Relaxed structures from a DFT study of the reaction Si-CH3 + HF → Si-F + CH4 of one molecule with one Si-CH3 bond in porous organosilicate glass (SiCOH) with two methyl groups to three Si (modelled as Si27C18O45H54)

They can include metastable forms, forms that only their symmetry keeps from distorting, and reference structures, such as a clean host or a free molecule. Many lattices were held, and may come from another functional. Learned potentials proposed many of the starting structures, and made any amorphous part.

A cell of the film with the gas or its products, at a minimum along the reaction's path (18 C, 1 F, 55 H, 45 O and 27 Si atoms), relaxed in r2SCAN+rVV10:
146
Lattice="12.8993 0.5674 -0.1927 0.5635 13.8189 0.6323 -0.2116 0.6282 13.1266" pbc="T T T"
H 8.218 2.638 0.001
O 12.071 9.345 0.261
Si 10.985 10.55 0.318
O 0.927 2.894 0.557
H 3.949 0.419 0.723
C 7.661 2.039 0.728
O 10.339 6.691 0.705
H 6.644 2.436 0.801
O 1.145 12.234 0.904
Si 8.259 14.088 0.88
O 7.131 10.61 1.122
O 9.736 13.459 1.149
O 2.162 6.056 1.327
H 8.146 2.172 1.701
O 11.094 11.296 1.747
O 7.173 13.209 1.72
O 0.893 0.572 1.786
Si 0.614 2.148 1.947
H 4.407 11.748 1.867
O 12.604 6.597 2.054
O 11.973 3.011 2.185
Si 10.979 6.607 2.197
Si 10.736 12.81 2.236
Si 6.817 11.717 2.277
O 12.096 13.665 2.307
H 1.142 8.772 2.421
Si 0.809 12.899 2.35
Si 1.251 6.352 2.642
C 5.049 11.624 2.746
O 10.543 5.17 2.849
H 10.79 8.947 2.929
O 1.586 2.734 3.11
C 1.446 8.083 3.216
H 9.287 8.058 3.217
H 4.822 10.652 3.196
C 10.378 7.985 3.252
Si 11.325 3.879 3.404
H 2.485 8.3 3.483
O 7.799 11.384 3.534
H 2.491 11.531 3.504
H 4.801 12.403 3.474
H 0.86 10.893 3.727
C 1.451 11.814 3.683
O 10.052 12.771 3.695
H 7.284 2.81 3.768
O 1.706 5.306 3.81
H 0.824 8.28 4.095
O 10.293 2.961 4.229
H 5.683 2.223 4.253
Si 1.281 3.825 4.286
H 10.672 7.821 4.294
O 12.567 4.339 4.367
Si 8.761 12.224 4.545
C 6.69 2.454 4.615
H 12.666 1.118 4.715
H 1.388 12.301 4.66
H 11.945 13.772 4.955
O 7.907 13.505 5.07
H 2.477 0.424 5.22
H 6.605 3.28 5.329
Si 7.465 0.987 5.408
Si 10.473 1.91 5.475
O 2.088 3.447 5.618
H 9.893 10.3 5.558
O 9.038 1.221 5.734
C 12.314 14.462 5.718
C 9.348 11.174 5.929
H 3.994 0.937 5.98
C 2.928 0.763 6.159
H 8.513 10.826 6.544
H 10.023 11.749 6.572
H 12.587 13.892 6.611
O 6.735 0.647 6.821
Si 2.103 2.288 6.773
O 10.861 2.759 6.801
H 12.356 5.461 6.9
O 0.567 1.957 7.179
H 3.404 13.772 7.524
Si 12.151 3.164 7.701
C 12.279 4.989 7.884
O 2.855 2.928 8.059
H 8.138 3.192 8.081
Si 6.669 1.229 8.336
H 11.399 5.4 8.389
O 5.286 2.056 8.504
H 12.005 12.325 8.543
H 9.046 1.809 8.69
H 0.261 4.694 8.665
C 8.085 2.328 8.752
O 11.951 2.423 9.138
Si 3.918 2.551 9.223
H 10.378 12.278 9.254
H 3.969 9.959 9.35
C 11.401 12.64 9.4
H 11.384 13.735 9.417
H 4.861 11.489 9.549
H 4.55 4.875 9.643
H 7.963 2.698 9.776
O 7.202 13.752 9.96
O 3.311 1.314 10.096
C 4.367 10.67 10.075
C 4.226 4.034 10.265
H 9.47 6.048 10.329
Si 12.148 2.632 10.729
H 5.093 10.167 10.717
H 3.556 11.069 10.685
H 3.317 4.338 10.794
O 12.395 10.369 10.846
H 5.009 3.85 11.008
Si 12.117 11.979 10.952
O 0.077 3.46 11.138
H 3.665 7.253 11.128
H 9.889 3.453 11.23
H 8.475 7.194 11.247
C 9.168 6.352 11.336
H 9.997 1.692 11.417
O 0.167 0.882 11.528
O 0.626 12.134 11.508
Si 6.992 13.399 11.511
C 10.523 2.638 11.593
O 11.433 8.039 11.622
H 8.624 5.522 11.798
O 7.629 11.936 11.786
O 5.434 13.356 11.924
Si 12.418 9.253 12.024
O 1.298 5.565 12.133
Si 4.099 14.272 12.09
C 3.657 7.164 12.218
O 11.086 12.199 12.218
O 2.882 13.213 12.276
Si 0.207 4.415 12.434
Si 10.612 6.833 12.357
F 7.149 9.459 12.398
O 7.739 14.531 12.415
H 4.319 6.339 12.496
O 1.015 8.167 12.479
Si 1.285 13.23 12.49
O 11.651 5.596 12.576
H 4.073 8.088 12.632
H 10.643 2.755 12.677
H 4.525 2.243 12.815
Si 1.958 6.886 12.838
C 3.653 1.587 12.903
Si 7.748 10.82 12.94
H 2.763 2.225 12.951
O 9.294 10.549 13.281

A cell of the film after the reaction, with the volatile product taken out (17 C, 1 F, 51 H, 45 O and 27 Si atoms), relaxed in r2SCAN+rVV10:
141
Lattice="12.8993 0.5674 -0.1927 0.5635 13.8189 0.6323 -0.2116 0.6282 13.1266" pbc="T T T"
H 8.212 2.642 0.028
O 12.074 9.357 0.269
Si 10.982 10.556 0.327
O 0.918 2.891 0.547
H 3.967 0.384 0.709
O 10.335 6.703 0.723
C 7.658 2.04 0.755
H 6.643 2.44 0.838
O 1.153 12.247 0.891
Si 8.249 14.093 0.892
O 7.121 10.611 1.116
O 9.727 13.458 1.148
O 2.15 6.079 1.342
H 8.15 2.165 1.725
O 7.166 13.207 1.729
O 0.899 0.575 1.787
O 11.095 11.304 1.754
Si 0.614 2.151 1.941
H 4.409 11.721 1.91
O 12.595 6.592 2.07
O 11.971 3.006 2.181
Si 10.97 6.602 2.214
Si 10.737 12.821 2.231
Si 6.825 11.709 2.283
Si 0.81 12.905 2.338
O 12.096 13.679 2.285
H 1.112 8.781 2.449
Si 1.238 6.361 2.658
O 10.532 5.157 2.849
C 5.065 11.611 2.781
H 10.769 8.933 2.963
O 1.586 2.746 3.099
C 1.421 8.091 3.241
H 4.851 10.643 3.245
H 9.282 8.027 3.277
C 10.374 7.966 3.288
Si 11.322 3.868 3.402
H 2.457 8.314 3.51
O 7.829 11.372 3.52
H 2.484 11.533 3.497
H 4.823 12.397 3.503
H 0.853 10.891 3.704
C 1.442 11.813 3.67
O 10.062 12.791 3.696
H 7.298 2.79 3.765
O 1.701 5.314 3.821
H 0.796 8.278 4.121
H 5.696 2.192 4.229
O 10.295 2.943 4.226
Si 1.277 3.827 4.283
H 10.692 7.796 4.323
O 12.563 4.333 4.363
Si 8.781 12.212 4.54
C 6.697 2.428 4.603
H 1.371 12.294 4.649
H 12.678 1.105 4.719
H 11.961 13.763 4.936
O 7.909 13.472 5.084
H 2.482 0.434 5.197
H 6.599 3.252 5.319
Si 7.471 0.965 5.406
Si 10.479 1.888 5.467
H 9.924 10.277 5.512
O 2.083 3.446 5.613
O 9.046 1.196 5.727
C 12.322 14.445 5.708
C 9.386 11.146 5.904
H 4 0.947 5.957
C 2.935 0.766 6.138
H 8.558 10.788 6.523
H 10.07 11.709 6.548
H 12.587 13.866 6.598
O 6.74 0.642 6.822
Si 2.108 2.284 6.764
O 10.867 2.733 6.794
H 12.301 5.446 6.844
O 0.576 1.947 7.181
H 3.418 13.769 7.495
Si 12.153 3.158 7.688
C 12.268 4.987 7.837
O 2.867 2.927 8.045
H 8.137 3.202 8.033
Si 6.682 1.239 8.332
H 11.402 5.393 8.371
O 5.295 2.059 8.503
H 11.97 12.321 8.543
H 0.267 4.712 8.582
H 9.058 1.84 8.665
C 8.093 2.352 8.722
O 11.951 2.438 9.135
Si 3.924 2.555 9.214
H 10.348 12.287 9.266
C 11.374 12.643 9.403
H 11.363 13.739 9.413
H 4.552 4.881 9.633
H 7.974 2.744 9.739
O 7.234 13.77 9.966
O 3.314 1.321 10.087
C 4.224 4.041 10.254
H 9.439 6.037 10.365
Si 12.151 2.649 10.725
H 3.311 4.345 10.777
O 12.385 10.38 10.852
H 5.002 3.858 11.003
Si 12.098 11.99 10.954
O 0.068 3.484 11.129
H 9.893 3.466 11.244
H 3.677 7.248 11.156
H 8.477 7.232 11.256
H 10.002 1.704 11.419
C 9.149 6.375 11.365
O 0.178 0.903 11.522
O 0.603 12.157 11.498
Si 7 13.412 11.512
C 10.529 2.649 11.596
O 11.427 8.051 11.636
O 7.65 11.957 11.796
H 8.587 5.572 11.852
O 5.434 13.346 11.892
Si 12.415 9.265 12.029
Si 4.101 14.264 12.072
O 1.294 5.575 12.15
C 3.658 7.16 12.246
O 11.074 12.205 12.225
O 2.879 13.209 12.246
Si 0.199 4.427 12.435
Si 10.605 6.847 12.373
F 7.152 9.476 12.377
O 7.717 14.552 12.429
H 4.305 6.324 12.529
O 1.014 8.179 12.477
Si 1.285 13.243 12.475
O 11.644 5.608 12.583
H 10.658 2.758 12.68
H 4.085 8.075 12.666
H 4.531 2.224 12.81
C 3.661 1.564 12.896
Si 1.952 6.897 12.852
Si 7.751 10.829 12.939
H 2.77 2.197 12.959
O 9.293 10.55 13.296

A cell of the film after the reaction, with the volatile product taken out (17 C, 1 F, 51 H, 45 O and 27 Si atoms), relaxed in r2SCAN+rVV10:
141
Lattice="12.8993 0.5674 -0.1927 0.5635 13.8189 0.6323 -0.2116 0.6282 13.1266" pbc="T T T"
H 8.038 2.671 0.022
O 11.908 9.385 0.29
Si 10.82 10.589 0.351
O 0.758 2.922 0.559
H 3.804 0.417 0.731
C 7.501 2.071 0.764
O 10.183 6.74 0.751
H 6.486 2.466 0.864
O 0.979 12.272 0.897
Si 8.089 14.121 0.911
O 6.955 10.646 1.135
O 9.566 13.483 1.168
O 2.005 6.103 1.35
H 8.012 2.205 1.724
O 0.741 0.599 1.786
O 10.935 11.332 1.781
O 7.006 13.241 1.754
Si 0.458 2.173 1.95
H 4.248 11.761 1.941
O 12.452 6.614 2.083
O 11.817 3.027 2.194
Si 10.828 6.629 2.238
Si 6.664 11.742 2.306
Si 10.576 12.85 2.254
Si 0.647 12.93 2.346
O 11.935 13.708 2.307
H 0.97 8.8 2.473
Si 1.097 6.379 2.671
C 4.906 11.644 2.809
O 10.387 5.183 2.867
H 10.635 8.958 2.997
O 1.435 2.761 3.108
H 9.154 8.048 3.331
C 10.247 7.989 3.325
C 1.281 8.106 3.261
H 4.692 10.674 3.268
Si 11.172 3.89 3.416
H 2.318 8.329 3.53
O 7.671 11.402 3.54
H 2.323 11.551 3.494
H 4.668 12.427 3.537
H 0.69 10.917 3.712
C 1.284 11.836 3.674
O 9.9 12.825 3.718
H 7.152 2.805 3.766
O 1.558 5.326 3.829
H 0.657 8.288 4.143
H 5.546 2.216 4.23
O 10.141 2.966 4.237
Si 1.129 3.841 4.293
O 12.416 4.35 4.376
H 10.58 7.816 4.354
C 6.546 2.454 4.606
Si 8.621 12.241 4.563
H 12.523 1.132 4.747
H 1.222 12.317 4.654
H 11.807 13.789 4.964
O 7.747 13.497 5.112
H 2.307 0.418 5.269
H 6.447 3.286 5.311
Si 7.312 0.996 5.425
Si 10.321 1.918 5.485
H 9.786 10.319 5.543
O 1.935 3.457 5.623
O 8.888 1.225 5.745
C 12.167 14.474 5.735
C 9.23 11.179 5.928
H 3.832 0.957 5.996
C 2.771 0.779 6.194
H 8.402 10.808 6.54
H 9.897 11.755 6.578
H 12.428 13.897 6.628
O 6.578 0.685 6.842
Si 1.948 2.312 6.791
O 10.705 2.773 6.807
H 12.152 5.486 6.867
O 0.413 1.988 7.206
H 3.264 13.804 7.577
Si 11.987 3.198 7.707
C 12.102 5.027 7.859
O 2.707 2.967 8.065
H 7.994 3.228 8.068
Si 6.52 1.273 8.355
H 11.229 5.435 8.379
O 5.136 2.097 8.529
H 0.094 4.75 8.618
H 11.786 12.357 8.563
H 8.896 1.856 8.709
C 7.935 2.377 8.756
O 11.775 2.475 9.152
Si 3.763 2.594 9.236
H 10.169 12.304 9.296
C 11.192 12.67 9.428
H 11.171 13.765 9.441
H 4.403 4.917 9.657
H 7.809 2.768 9.772
O 7.066 13.799 9.983
O 3.151 1.36 10.109
C 4.062 4.081 10.276
H 9.259 6.067 10.402
Si 11.98 2.682 10.742
H 3.146 4.392 10.788
O 12.22 10.411 10.873
H 4.831 3.896 11.034
O 12.797 4.085 10.952
Si 11.932 12.021 10.973
H 3.495 7.287 11.147
H 9.721 3.491 11.268
H 8.297 7.253 11.303
H 9.839 1.73 11.445
C 8.976 6.401 11.404
O 0.01 0.936 11.534
O 0.439 12.192 11.502
Si 6.833 13.44 11.53
C 10.362 2.678 11.619
O 11.256 8.083 11.653
O 7.478 11.981 11.811
H 8.425 5.593 11.896
O 5.268 13.382 11.913
Si 12.247 9.295 12.049
Si 3.935 14.3 12.092
O 1.131 5.607 12.161
C 3.489 7.202 12.237
O 10.916 12.239 12.251
O 2.712 13.246 12.261
Si 0.035 4.46 12.45
Si 10.44 6.88 12.399
F 6.994 9.502 12.405
O 7.557 14.575 12.448
H 4.148 6.374 12.515
O 0.844 8.207 12.499
Si 1.116 13.275 12.484
O 11.482 5.642 12.604
H 3.911 8.123 12.65
H 10.494 2.789 12.702
H 4.363 2.26 12.832
C 3.495 1.598 12.919
Si 1.791 6.928 12.861
H 2.602 2.229 12.984
Si 7.586 10.86 12.961
O 9.129 10.589 13.319

A cell of the film after the gas was taken out (18 C, 54 H, 45 O and 27 Si atoms), relaxed in r2SCAN+rVV10:
144
Lattice="12.8993 0.5674 -0.1927 0.5635 13.8189 0.6323 -0.2116 0.6282 13.1266" pbc="T T T"
H 8.203 2.696 0.023
O 0.893 2.915 0.444
H 3.922 0.416 0.611
O 10.194 6.681 0.566
C 7.655 2.087 0.75
O 1.129 12.327 0.791
Si 8.211 14.151 0.844
H 6.648 2.499 0.86
O 7.061 10.671 1.019
O 9.685 13.49 1.057
O 1.964 6.114 1.238
O 0.854 0.632 1.727
H 8.17 2.185 1.711
O 11.066 11.34 1.666
O 7.133 13.259 1.679
Si 0.56 2.207 1.85
H 4.375 11.797 1.879
O 12.417 6.684 1.996
O 11.908 3.066 2.051
Si 10.792 6.622 2.08
Si 10.703 12.858 2.138
Si 6.797 11.748 2.205
Si 0.775 12.959 2.246
O 12.06 13.722 2.187
H 0.948 8.854 2.316
Si 1.068 6.437 2.557
O 10.399 5.166 2.72
C 5.044 11.657 2.736
H 10.445 8.953 2.775
O 1.503 2.833 3.017
H 9.001 7.977 3.066
C 10.095 7.972 3.109
C 1.273 8.173 3.109
H 4.826 10.679 3.177
Si 11.222 3.898 3.274
H 2.315 8.398 3.357
O 7.818 11.389 3.425
H 2.448 11.568 3.383
H 4.821 12.426 3.482
H 0.813 10.941 3.612
C 1.411 11.857 3.568
O 10.033 12.838 3.605
H 7.305 2.817 3.693
O 1.542 5.406 3.73
H 0.665 8.371 3.998
H 5.699 2.163 4.06
O 10.216 2.941 4.088
Si 1.156 3.91 4.194
H 10.389 7.841 4.156
O 12.441 4.382 4.255
C 6.671 2.425 4.492
Si 8.766 12.226 4.45
H 1.357 12.341 4.547
H 12.639 1.169 4.598
H 11.942 13.789 4.872
O 7.882 13.463 5.027
H 2.415 0.559 5.069
H 6.507 3.235 5.211
Si 7.442 0.974 5.322
Si 10.433 1.925 5.358
H 9.998 10.326 5.382
O 1.958 3.553 5.534
O 9.017 1.21 5.643
C 12.301 14.5 5.618
H 3.931 1.081 5.826
C 9.407 11.151 5.792
C 2.871 0.882 6.012
H 8.593 10.727 6.388
H 10.05 11.732 6.461
H 12.594 13.954 6.52
O 6.709 0.684 6.742
Si 2.03 2.378 6.673
O 10.81 2.814 6.66
H 12.298 5.517 6.766
O 0.512 2.012 7.116
H 3.372 13.872 7.357
Si 12.075 3.227 7.59
C 12.201 5.055 7.753
O 2.806 3.015 7.947
H 8.019 3.333 7.88
Si 6.635 1.321 8.234
H 11.31 5.471 8.234
O 5.217 2.092 8.381
H 8.986 2.018 8.548
H 0.171 4.766 8.55
H 11.93 12.428 8.464
C 8.005 2.499 8.59
O 11.832 2.506 9.03
Si 3.867 2.621 9.108
H 10.305 12.394 9.183
C 11.335 12.735 9.331
H 11.335 13.83 9.366
H 4.577 4.928 9.517
H 7.871 2.911 9.597
O 7.245 13.887 9.904
O 3.242 1.407 9.997
C 4.217 4.104 10.14
H 9.576 5.818 10.237
Si 12.078 2.673 10.62
H 3.316 4.442 10.663
O 12.283 10.418 10.735
H 4.987 3.891 10.89
H 8.501 7.054 10.906
Si 12.046 12.036 10.868
O -0.006 3.509 11.033
H 9.81 3.428 11.191
C 9.184 6.243 11.167
H 3.659 7.377 11.163
H 7.472 9.101 11.153
O 0.131 0.921 11.359
H 9.977 1.673 11.37
O 0.575 12.153 11.425
Si 6.977 13.516 11.443
C 10.481 2.634 11.531
O 11.316 8.086 11.516
H 8.604 5.469 11.679
O 7.641 12.079 11.739
O 5.397 13.433 11.767
Si 12.314 9.297 11.905
H 5.899 9.466 11.873
O 1.271 5.588 12.022
Si 4.055 14.33 11.966
C 6.963 9.335 12.093
O 11.031 12.257 12.143
O 2.844 13.257 12.129
Si 10.548 6.841 12.241
C 3.583 7.236 12.245
Si 0.17 4.449 12.333
O 0.912 8.192 12.322
Si 1.25 13.277 12.364
O 7.645 14.669 12.383
O 11.64 5.665 12.518
H 4.228 6.397 12.525
H 10.631 2.749 12.611
H 4.482 2.271 12.728
H 3.965 8.136 12.735
C 3.613 1.609 12.807
Si 1.851 6.931 12.754
H 7.078 8.481 12.768
Si 7.673 10.861 12.818
H 2.721 2.24 12.882
O 9.229 10.61 13.215
O 11.788 10.012 13.282
Si 10.707 11.227 13.361

A cell of the film with the gas or its products, at a minimum along the reaction's path (18 C, 1 F, 55 H, 45 O and 27 Si atoms), relaxed in r2SCAN+rVV10:
146
Lattice="12.8993 0.5674 -0.1927 0.5635 13.8189 0.6323 -0.2116 0.6282 13.1266" pbc="T T T"
H 8.531 2.826 0.116
Si 7.725 0.532 0.263
O 0.951 2.849 0.342
H 3.941 0.681 0.729
O 10.363 6.639 0.659
C 7.858 2.286 0.789
H 6.889 2.793 0.787
O 1.024 12.301 0.814
O 7.274 10.965 1.114
O 9.724 13.591 1.052
O 2.174 5.956 1.251
O 11.06 11.395 1.623
H 4.403 11.963 1.556
O 0.915 0.596 1.665
Si 0.663 2.178 1.781
H 8.28 2.361 1.798
O 7.182 13.544 1.783
O 12.03 3.091 1.991
O 12.634 6.576 2.003
Si 10.696 12.896 2.14
Si 11.008 6.572 2.152
Si 6.772 12.025 2.235
H 1.195 8.745 2.258
Si 0.761 12.955 2.284
O 12.054 13.747 2.287
C 4.962 11.883 2.494
Si 1.288 6.33 2.567
O 10.577 5.147 2.827
H 10.782 8.925 2.806
O 1.668 2.84 2.873
H 4.732 10.909 2.94
C 1.509 8.08 3.069
H 9.317 8.007 3.196
C 10.411 7.967 3.183
H 4.602 12.658 3.178
H 6.37 2.128 3.261
Si 11.404 3.837 3.289
H 2.554 8.296 3.31
H 2.446 11.598 3.46
H 0.824 10.91 3.594
O 7.548 11.678 3.622
C 1.392 11.846 3.6
O 9.952 12.8 3.563
O 1.757 5.331 3.773
H 0.906 8.313 3.952
H 5.085 1.214 4.055
O 10.425 2.833 4.058
Si 1.351 3.81 4.141
C 5.93 1.887 4.233
O 12.644 4.31 4.247
H 10.755 7.848 4.216
F 0.212 0.868 4.511
Si 8.762 12.251 4.539
H 1.268 12.32 4.578
H 5.534 2.813 4.664
H 9.684 10.046 5.036
H 11.386 13.703 5.208
Si 7.17 1.115 5.349
H 0.162 1.221 5.409
Si 10.078 2.067 5.447
O 8.222 13.502 5.407
O 8.461 2.088 5.546
O 2.164 3.347 5.453
C 9.384 10.914 5.631
H 3.164 14.119 5.912
H 3.995 0.846 6.241
H 10.25 11.242 6.214
C 11.286 14.162 6.193
C 2.913 0.687 6.254
H 8.605 10.593 6.329
Si 2.036 2.248 6.651
O 10.706 2.944 6.672
H 12.407 5.516 6.702
H 12.26 14.122 6.685
O 6.543 0.869 6.826
O 0.412 1.932 6.811
H 10.595 13.561 6.791
Si 12.084 3.224 7.478
H 3.263 13.745 7.646
C 12.369 5.026 7.679
H 7.841 3.563 7.927
O 2.537 2.915 8.037
Si 6.487 1.539 8.302
H 11.553 5.477 8.254
O 5.058 2.297 8.432
H 0.403 4.655 8.406
H 12.188 12.322 8.464
H 8.829 2.259 8.59
C 7.844 2.733 8.639
O 12.004 2.453 8.907
H 10.542 12.219 9.12
Si 3.675 2.688 9.181
C 11.547 12.614 9.3
H 11.491 13.707 9.313
H 4.179 5.055 9.469
H 7.717 3.139 9.65
O 7.118 14.122 9.989
O 3.209 1.437 10.11
C 3.892 4.237 10.138
H 9.461 6.056 10.269
Si 12.143 2.658 10.512
H 2.972 4.528 10.652
O 12.455 10.361 10.806
O 0.068 3.488 10.943
H 9.872 3.503 10.944
H 4.682 4.127 10.888
Si 12.216 11.98 10.879
H 3.634 7.357 11.077
H 9.961 1.743 11.155
H 8.484 7.228 11.167
H 7.188 9.341 11.217
O 0.112 0.885 11.335
C 10.493 2.686 11.325
C 9.16 6.374 11.272
O 0.736 12.116 11.448
Si 6.977 13.718 11.535
O 11.426 8.055 11.581
H 8.598 5.558 11.737
O 7.089 1.067 11.817
O 7.718 12.307 11.775
O 1.271 5.588 12
Si 12.406 9.268 12.003
H 5.736 9.911 12.048
O 5.422 13.555 11.951
O 11.159 12.252 12.108
Si 4.065 14.441 12.122
C 3.628 7.189 12.158
C 6.788 9.644 12.189
Si 0.201 4.408 12.268
Si 10.617 6.828 12.292
H 10.601 2.814 12.409
O 11.647 5.575 12.443
H 4.294 6.349 12.376
Si 1.271 13.282 12.43
O 2.88 13.355 12.354
O 0.987 8.165 12.516
H 4.036 8.08 12.644
H 4.575 2.408 12.763
Si 1.935 6.866 12.776
Si 7.718 11.08 12.849
C 3.665 1.81 12.886
H 2.813 2.495 12.911
H 6.84 8.785 12.866
O 9.268 10.668 13.113
O 11.808 10.017 13.33
Si 10.753 11.258 13.33

A cell of the film with the gas or its products, at a minimum along the reaction's path (18 C, 1 F, 55 H, 45 O and 27 Si atoms), relaxed in r2SCAN+rVV10:
146
Lattice="12.8993 0.5674 -0.1927 0.5635 13.8189 0.6323 -0.2116 0.6282 13.1266" pbc="T T T"
H 8.511 2.819 0.235
O 0.863 2.963 0.312
Si 7.7 0.521 0.361
H 4.055 0.903 0.444
O 10.358 6.9 0.461
O 1.006 12.467 0.764
C 7.849 2.266 0.909
H 6.876 2.768 0.925
O 2.185 6.158 1.106
O 9.691 13.557 1.101
O 7.463 10.947 1.317
O 11.171 11.421 1.519
H 4.525 11.915 1.55
O 0.816 0.736 1.687
Si 0.562 2.317 1.753
O 12.633 6.785 1.818
H 8.279 2.331 1.915
Si 11.006 6.83 1.95
O 7.181 13.528 1.904
O 11.928 3.22 1.982
H 1.211 8.952 2.128
Si 10.715 12.858 2.131
Si 0.737 13.062 2.253
O 12.026 13.783 2.291
Si 1.282 6.53 2.409
Si 6.832 12.002 2.381
C 5.015 11.81 2.524
O 10.539 5.412 2.611
H 10.86 9.176 2.692
O 1.555 2.986 2.847
C 1.51 8.272 2.932
H 4.757 10.828 2.932
C 10.435 8.218 3.003
H 9.344 8.307 2.979
Si 11.298 4.116 3.186
H 2.553 8.477 3.192
H 4.607 12.574 3.195
H 6.312 1.574 3.254
H 2.467 11.689 3.346
O 1.716 5.523 3.627
H 0.841 11.063 3.639
C 1.436 11.978 3.555
O 10.017 12.646 3.566
H 0.896 8.494 3.811
O 7.546 11.719 3.813
O 10.249 3.243 4.013
Si 1.254 4.037 4.049
H 10.735 8.031 4.04
O 12.545 4.574 4.143
C 5.991 1.559 4.299
H 5.127 0.889 4.375
H 1.414 12.491 4.523
H 5.651 2.565 4.57
Si 8.88 12.157 4.638
H 11.44 14.053 4.818
H 9.743 9.895 5.041
C 11.121 0.748 5.116
H 12.191 0.986 5.108
Si 10.138 2.286 5.327
F 1.865 0.983 5.357
Si 7.321 0.997 5.436
O 2.023 3.567 5.389
O 8.551 2.054 5.52
O 8.511 13.392 5.609
C 9.521 10.772 5.654
H 10.44 11.072 6.168
Si 1.843 2.249 6.321
H 8.789 10.484 6.414
O 10.691 3.11 6.614
H 11.506 13.877 6.58
H 12.203 5.738 6.792
O 6.717 0.851 6.932
O 0.419 2.254 7.052
O 3.06 2.127 7.341
Si 11.972 3.435 7.544
C 12.118 5.254 7.771
H 1.997 11.938 7.833
H 8.099 3.504 8.015
H 3.385 13.03 8.062
H 11.229 5.658 8.266
Si 6.709 1.516 8.408
H 12.292 12.585 8.392
C 2.483 12.629 8.525
H 9.075 2.175 8.642
O 5.323 2.336 8.639
H 3.54 4.879 8.638
H 0.088 4.961 8.566
C 8.103 2.669 8.721
Si 3.718 2.437 8.8
H 1.802 13.45 8.764
O 11.762 2.622 8.941
H 10.606 12.429 8.94
C 11.594 12.822 9.201
H 11.527 13.913 9.274
C 3.246 4.12 9.37
H 2.742 12.105 9.446
H 2.166 4.191 9.533
H 8.007 3.069 9.737
O 3.199 1.299 9.839
O 7.319 14.081 10.075
H 9.479 6.076 10.157
H 3.73 4.363 10.321
Si 12.067 2.742 10.528
O 12.453 10.484 10.612
Si 12.201 12.096 10.767
O 0 3.574 10.914
H 3.667 7.232 10.883
H 8.536 7.376 10.9
C 9.168 6.509 11.113
O 0.13 0.97 11.204
H 9.857 3.541 11.248
H 9.966 1.772 11.331
O 11.475 8.158 11.374
H 7.038 9.354 11.402
O 0.711 12.186 11.434
C 10.512 2.706 11.511
H 8.557 5.769 11.64
Si 7.004 13.713 11.602
Si 12.462 9.37 11.789
O 7.031 1.073 11.926
O 1.257 5.653 11.924
O 7.694 12.299 11.933
O 5.414 13.571 11.865
Si 4.058 14.467 11.934
C 3.663 7.152 11.974
O 11.108 12.3 11.981
Si 10.618 6.992 12.128
Si 0.153 4.519 12.216
O 1.056 8.266 12.248
H 4.494 2.625 12.343
H 4.28 6.293 12.257
O 2.872 13.414 12.293
O 11.611 5.724 12.376
H 4.131 8.051 12.384
C 6.764 9.644 12.42
H 5.704 9.921 12.413
Si 1.262 13.379 12.368
C 3.654 1.962 12.581
H 2.747 2.571 12.645
H 10.72 2.763 12.586
Si 1.959 6.957 12.613
Si 7.767 11.07 12.991
H 6.893 8.776 13.074
O 9.334 10.651 13.106
O 11.907 10.092 13.151
Si 10.808 11.293 13.224
